Relaxed structures: P21/c MoO2(010) on P63/mmc GaS(0001)

3 cells of MoO2(010) on 7 of GaS(0001), with [201] along [5-4-10]; the film is strained by −1.0% and −3.1% in the plane and +2.5% along its normal. The learned potential PET-MAD placed the film on the substrate, for up to three pairs of terminations. DFT then relaxed up to 6 Å on each side of the interface, with the rest of the substrate held and the rest of the film rigid, and the same atoms of each slab alone.

The strained slab of P21/c MoO2(010) alone (30 Mo and 60 O atoms), relaxed in r2SCAN+rVV10:
90
Lattice="-1.7892 9.2969 0 -7.1568 -6.198 0 0 0 25.92" pbc="T T F"
O -4.139 -1.918 6.794
O -3.221 0.708 6.786
O -7.719 2.214 6.794
O -2.351 3.247 6.794
O -6.799 4.84 6.786
O -1.431 5.873 6.786
Mo -4.266 -3.303 8.125
Mo -3.271 -0.742 8.054
Mo -7.844 0.829 8.125
Mo -2.477 1.862 8.125
Mo -6.85 3.39 8.054
Mo -1.482 4.423 8.054
O -6.157 1.649 8.724
O -0.79 2.681 8.724
O -4.368 6.814 8.725
O -7.022 -0.847 8.774
O -1.655 0.186 8.774
O -5.233 4.318 8.774
O -5.457 -2.889 9.512
O -4.392 -0.357 9.453
O -3.668 2.275 9.512
O -7.971 3.775 9.453
O -2.603 4.808 9.453
O -1.879 7.44 9.512
Mo -6.997 -3.975 10.469
Mo -5.928 -1.121 10.515
Mo -0.561 -0.088 10.515
Mo -5.208 1.19 10.469
Mo -4.139 4.044 10.516
Mo -3.419 6.355 10.469
O -7.441 -2.166 11.37
O -2.074 -1.133 11.37
O -5.652 2.999 11.37
O -6.717 0.402 11.479
O -1.35 1.435 11.479
O -4.928 5.567 11.479
O -5.801 -4.247 11.922
O -4.011 0.918 11.922
O -2.222 6.083 11.922
O -4.747 -1.64 11.994
O -8.325 2.492 11.994
O -2.958 3.525 11.994
Mo -3.231 -0.605 12.926
Mo -6.81 3.527 12.926
Mo -1.442 4.56 12.926
Mo -4.356 -3.412 12.992
Mo -7.935 0.72 12.992
Mo -2.567 1.753 12.992
O -2.871 -2.363 13.955
O -7.197 -0.798 14.041
O -1.829 0.235 14.041
O -6.45 1.769 13.955
O -1.082 2.802 13.955
O -5.407 4.367 14.041
O -4.492 -0.278 14.402
O -8.07 3.854 14.402
O -2.703 4.887 14.402
O -5.543 -2.883 14.517
O -3.754 2.282 14.517
O -1.965 7.447 14.517
Mo -7.035 -3.928 15.396
Mo -5.246 1.237 15.396
Mo -3.457 6.402 15.396
Mo -5.947 -1.108 15.457
Mo -0.579 -0.074 15.457
Mo -4.157 4.057 15.457
O -7.419 -2.156 16.484
O -2.051 -1.123 16.484
O -6.68 0.402 16.545
O -1.312 1.435 16.545
O -5.629 3.009 16.484
O -4.891 5.567 16.545
O -5.842 -4.242 16.996
O -4.053 0.923 16.996
O -2.264 6.088 16.996
O -4.829 -1.626 17.07
O -8.407 2.506 17.07
O -3.039 3.539 17.07
Mo -3.252 -0.681 17.846
Mo -6.831 3.451 17.846
Mo -1.463 4.484 17.846
Mo -4.297 -3.4 17.924
Mo -7.875 0.732 17.924
Mo -2.507 1.765 17.924
O -3.299 -2.187 19.033
O -6.878 1.945 19.033
O -1.51 2.978 19.033
O -8.154 -0.554 19.29
O -2.787 0.479 19.29
O -6.365 4.611 19.29
